Relaxed surfaces of Sc3MnC4 (Immm)

Miller indices refer to the conventional cell with roughly a = 3.4 Å, b = 4.4 Å, c = 12.1 Å. A slab's termination, or an adsorbate's site, needn't be the most stable one. Unless it was free, the lattice is the bulk crystal's, which may come from another functional.

A (001) slab (16 C, 4 Mn and 12 Sc atoms), relaxed in r2SCAN:
32
Lattice="3.4367 0 0 0 8.8252 0 0 0 25.5058" pbc="T T F"
Sc 0 4.41 7.543
Sc 0 8.822 7.543
C 1.718 1.493 8.199
C 1.718 2.912 8.194
C 1.718 5.906 8.199
C 1.718 7.325 8.195
Mn 1.718 0 9.738
Mn 1.718 4.413 9.738
Sc 0 2.207 9.755
Sc 0 6.619 9.755
C 1.718 2.933 11.246
C 1.718 7.345 11.247
C 1.718 1.474 11.251
C 1.718 5.887 11.251
Sc 0 4.408 12.036
Sc 0 8.821 12.036
Sc 1.718 2.206 13.47
Sc 1.718 6.618 13.47
C 0 0.727 14.255
C 0 3.681 14.259
C 0 5.14 14.255
C 0 8.094 14.259
Mn 0 2.202 15.768
Sc 1.718 4.408 15.751
Mn 0 6.614 15.768
Sc 1.718 8.82 15.751
C 0 0.708 17.307
C 0 3.702 17.312
C 0 5.121 17.307
C 0 8.114 17.311
Sc 1.718 2.204 17.963
Sc 1.718 6.617 17.963

A (112) slab (40 C, 10 Mn and 30 Sc atoms), relaxed in r2SCAN:
80
Lattice="8.2282 0 0 -1.5539 8.9767 0 0 0 26.8441" pbc="T T F"
C 2.024 2.001 7.815
C 5.361 6.489 7.815
C 2.434 3.235 8.184
Sc 4.548 4.447 8.195
C 5.772 7.724 8.184
Sc -0.343 8.935 8.195
Mn 6.651 0.709 8.518
Sc 0.071 2.877 8.501
Mn 1.76 5.198 8.518
Sc 3.408 7.365 8.5
C 5.938 2.622 8.711
C 1.047 7.11 8.711
Sc 3.925 1.429 8.84
Sc -0.966 5.917 8.84
C 6.374 3.815 9.425
C 1.483 8.303 9.425
C -0.035 1.023 9.911
C 3.302 5.511 9.911
C 0.338 2.177 10.744
Sc 2.383 3.423 10.668
C 3.675 6.665 10.744
Sc 5.72 7.911 10.667
Mn -0.337 4.157 10.932
Mn 3 8.645 10.932
Sc 6.203 1.92 10.984
Sc 1.312 6.408 10.984
C 3.817 1.655 11.144
C 7.154 6.144 11.144
Sc 1.776 0.394 11.238
Sc 5.113 4.882 11.238
C 4.208 2.789 11.988
C -0.684 7.277 11.988
C 6.018 0.005 12.385
C 1.127 4.493 12.385
Sc 0.227 2.39 13.123
Sc 3.564 6.878 13.123
C 6.401 1.147 13.227
C 1.51 5.636 13.227
Sc 4.029 0.881 13.422
Mn 5.698 3.126 13.422
Sc -0.862 5.37 13.422
Mn 0.807 7.614 13.422
C 1.658 0.615 13.617
C 4.996 5.104 13.617
Sc 2.941 3.861 13.721
Sc 6.279 8.35 13.721
C 2.041 1.758 14.459
C 5.378 6.246 14.459
C 7.189 3.462 14.856
C 2.298 7.951 14.856
Sc 6.283 1.369 15.606
Sc 1.392 5.857 15.606
C 4.242 0.107 15.7
C -0.649 4.596 15.7
Mn 3.505 2.094 15.912
Sc 5.193 4.331 15.861
Mn 6.842 6.582 15.912
Sc 0.302 8.82 15.861
C 2.83 4.074 16.1
C 6.167 8.563 16.1
Sc 0.785 2.828 16.177
Sc 4.122 7.316 16.177
C 8.094 0.74 16.933
C 3.203 5.228 16.933
C 5.022 2.436 17.419
C 0.131 6.925 17.419
Sc 4.134 0.334 18.004
Sc -0.757 4.823 18.004
C 5.458 3.629 18.133
C 0.567 8.117 18.133
Mn 1.408 1.053 18.326
Sc 3.097 3.375 18.344
Mn 4.745 5.542 18.326
Sc 6.434 7.863 18.344
Sc 6.848 1.804 18.649
Sc 1.957 6.293 18.649
C 0.734 3.016 18.66
C 4.071 7.504 18.66
C 1.144 4.25 19.029
C 4.481 8.738 19.029

A (110) slab (32 C, 8 Mn and 24 Sc atoms), relaxed in r2SCAN with the first 24 atoms held:
64
Lattice="6.6394 0 0 -1.9257 10.1444 0 0 0 24.8385" pbc="T T F"
Sc 3.836 2.814 10.611
Sc -0.323 4.742 10.609
Sc -0.446 7.886 10.611
Sc 2.034 9.814 10.609
C 2.19 1.128 11.059
C 6.096 2.397 11.058
C 4.547 6.201 11.059
C 1.813 7.469 11.058
Sc 0.133 0.284 11.966
Mn 1.312 2.82 11.966
Sc 2.49 5.356 11.966
Mn 3.669 7.892 11.966
C 3.167 3.243 12.873
C 0.434 4.512 12.873
C -1.115 8.315 12.873
C 2.79 9.584 12.873
Sc 2.947 0.898 13.323
Sc 5.427 2.827 13.32
Sc 5.303 5.97 13.323
Sc 1.144 7.899 13.32
C 5.206 0.482 13.77
C 3.657 4.285 13.77
C 0.924 5.554 13.77
C -0.625 9.357 13.77
C 2.809 1.92 7.847
C -0.341 3.389 7.847
C 5.166 6.992 7.847
C 2.015 8.461 7.847
Sc 5.017 1.622 7.918
Sc 4.64 4.877 7.915
Sc 0.734 6.694 7.918
Sc 0.357 9.95 7.915
C 3.065 3.137 8.331
C 0.429 4.365 8.329
C -1.217 8.209 8.331
C 2.785 9.437 8.329
Sc 1.044 2.244 9.247
Sc 3.401 7.316 9.247
Mn 2.211 4.754 9.261
Mn 4.567 9.826 9.261
C 1.697 0.108 10.139
C 5.628 1.368 10.135
C 4.053 5.18 10.139
C 1.345 6.44 10.135
Sc 1.589 3.42 14.622
Sc 3.946 8.492 14.622
Mn 0.403 0.862 14.714
Mn 2.76 5.935 14.714
C 2.285 1.303 15.644
C -0.478 2.584 15.638
C 4.642 6.375 15.644
C 1.879 7.656 15.638
Sc 4.52 0.931 16
Sc 4.445 4.05 16.007
Sc 0.237 6.003 16
Sc 0.162 9.123 16.007
C 2.788 2.442 16.427
C 0.073 3.701 16.424
C 5.145 7.514 16.427
C 2.43 8.773 16.424
Sc 0.793 1.705 17.294
Mn 1.9 4.086 17.306
Sc 3.15 6.778 17.294
Mn 4.257 9.158 17.306

A (100) slab (56 C, 14 Mn and 42 Sc atoms), relaxed in r2SCAN:
112
Lattice="8.8252 0 0 4.4094 12.0423 0 0 0 25.2101" pbc="T T F"
Mn 4.411 6.021 7.402
Mn 8.824 6.021 7.402
Sc 0 0 7.519
Sc 4.413 0 7.519
Sc 2.203 2.317 7.465
Sc 6.616 2.317 7.465
Sc 6.619 9.725 7.465
Sc 11.032 9.725 7.465
C 2.876 4.481 7.623
C 5.955 4.475 7.632
C 7.288 4.481 7.623
C 10.367 4.475 7.632
C 2.867 7.567 7.632
C 5.946 7.561 7.623
C 7.28 7.567 7.632
C 10.359 7.561 7.623
Mn 2.206 0 9.127
Mn 6.619 0 9.127
C 0.74 1.492 9.111
C 3.667 1.498 9.116
C 5.153 1.492 9.111
C 8.079 1.498 9.116
Sc 4.411 3.71 9.145
Sc 8.823 3.71 9.145
Sc 4.411 8.332 9.145
Sc 8.824 8.332 9.145
C 5.155 10.544 9.116
C 9.568 10.544 9.116
C 8.082 10.55 9.111
C 12.495 10.55 9.111
Sc 2.205 6.021 9.263
Sc 6.617 6.021 9.263
Sc 0 0 10.871
Sc 4.413 0 10.871
Sc 2.202 2.278 10.89
Sc 6.615 2.278 10.89
C 2.936 4.495 10.899
C 5.887 4.498 10.896
C 7.349 4.495 10.899
C 10.3 4.498 10.896
Mn 4.411 6.021 10.921
Mn 8.824 6.021 10.921
C 2.935 7.544 10.896
C 5.886 7.548 10.899
C 7.347 7.544 10.896
C 10.299 7.548 10.899
Sc 6.62 9.765 10.89
Sc 11.032 9.765 10.89
Mn 2.206 0 12.605
Mn 6.619 0 12.605
C 0.732 1.493 12.605
C 3.677 1.496 12.605
C 5.145 1.493 12.605
C 8.09 1.496 12.605
Sc 4.413 3.71 12.605
Sc 8.825 3.71 12.605
Sc 2.205 6.021 12.605
Sc 6.617 6.021 12.605
Sc 4.409 8.332 12.605
Sc 8.822 8.332 12.605
C 5.145 10.546 12.605
C 8.09 10.549 12.605
C 9.557 10.546 12.605
C 12.502 10.549 12.605
Sc 0 0 14.34
Sc 4.413 0 14.34
Sc 2.202 2.278 14.32
Sc 6.615 2.278 14.32
C 2.936 4.495 14.311
C 5.887 4.498 14.314
C 7.349 4.495 14.311
C 10.3 4.498 14.314
Mn 4.411 6.021 14.289
Mn 8.824 6.021 14.289
C 2.935 7.544 14.314
C 5.886 7.548 14.311
C 7.347 7.544 14.314
C 10.299 7.548 14.311
Sc 6.62 9.765 14.32
Sc 11.032 9.765 14.32
Sc 2.205 6.021 15.947
Sc 6.617 6.021 15.947
Mn 2.206 0 16.083
Mn 6.619 0 16.083
C 0.74 1.492 16.099
C 3.667 1.498 16.094
C 5.153 1.492 16.099
C 8.079 1.498 16.094
Sc 4.411 3.71 16.065
Sc 8.823 3.71 16.065
Sc 4.411 8.332 16.065
Sc 8.824 8.332 16.065
C 5.155 10.544 16.094
C 9.568 10.544 16.094
C 8.082 10.55 16.099
C 12.495 10.55 16.099
C 2.876 4.481 17.587
C 5.955 4.475 17.578
C 7.288 4.481 17.587
C 10.367 4.475 17.578
C 2.867 7.567 17.578
C 5.946 7.561 17.587
C 7.28 7.567 17.578
C 10.359 7.561 17.587
Sc 0 0 17.691
Sc 4.413 0 17.691
Sc 2.203 2.317 17.745
Sc 6.616 2.317 17.745
Sc 6.619 9.725 17.745
Sc 11.032 9.725 17.745
Mn 4.411 6.021 17.808
Mn 8.824 6.021 17.808
